Relaxed structures from a DFT study of the gas-phase oxidative addition Ru(C2H5)Cp(CO) + CH3OH → RuH(C2H5)(CH3O)Cp(CO)

They can include metastable forms and fragments. Learned potentials proposed many of the starting structures.

A free molecule (9 C, 14 H, 2 O and 1 Ru atoms, singlet), relaxed in ωB97X-D3(BJ):
26
pbc="F F F"
Ru 0.462 0.278 0.091
C -1.037 -1.259 -0.044
H -0.508 -2.22 0.007
H -1.384 -1.152 -1.08
C -2.184 -1.214 0.957
H -2.773 -0.286 0.883
H -2.881 -2.052 0.78
H -1.837 -1.299 1.999
C 1.99 -1.887 -1.226
H 2.98 -1.51 -0.885
H 2.153 -2.45 -2.165
H 1.647 -2.622 -0.463
O 1.069 -0.872 -1.456
C -0.866 1.895 0.792
H -1.515 1.796 1.661
C -1.23 1.64 -0.57
H -2.194 1.269 -0.916
C -0.113 1.929 -1.393
H -0.052 1.759 -2.468
C 0.958 2.355 -0.562
H 1.952 2.645 -0.9
C 0.492 2.342 0.799
H 1.063 2.648 1.675
C 0.792 -0.685 1.627
O 0.991 -1.256 2.6
H 2.027 0.206 0.256
